Relaxed crystal structures

Ta3GeN (Cmcm), relaxed in r2SCAN:
{"group": "Cmcm", "cell": {"a": 3.335, "b": 10.464, "c": 8.175}, "sites": [["Ta", "4c", 0, 0.051, 0.25], ["Ta", "8f", 0, 0.365, 0.0499], ["Ge", "4c", 0, 0.7454, 0.25], ["N", "4a", 0, 0, 0]]}

Ta3Ge2 (P4/mbm), relaxed in r2SCAN:
{"group": "P4/mbm", "cell": {"a": 6.814, "c": 3.548}, "sites": [["Ta", "2a", 0, 0, 0], ["Ta", "4h", 0.1663, 0.6663, 0.5], ["Ge", "4g", 0.3658, 0.8658, 0]]}

Ta5Ge (Cmmm), relaxed in r2SCAN:
{"group": "Cmmm", "cell": {"a": 4.49, "b": 13.45, "c": 3.472}, "sites": [["Ta", "2a", 0, 0, 0], ["Ta", "4i", 0, 0.3351, 0], ["Ta", "4j", 0, 0.162, 0.5], ["Ge", "2c", 0.5, 0, 0.5]]}

Ta5Ge3 (P63/mcm), relaxed in r2SCAN:
{"group": "P6_3/mcm", "cell": {"a": 7.609, "c": 5.296}, "sites": [["Ta", "4d", "1/3", "2/3", 0], ["Ta", "6g", 0.2394, 0, 0.25], ["Ge", "6g", 0.6037, 0, 0.25]]}
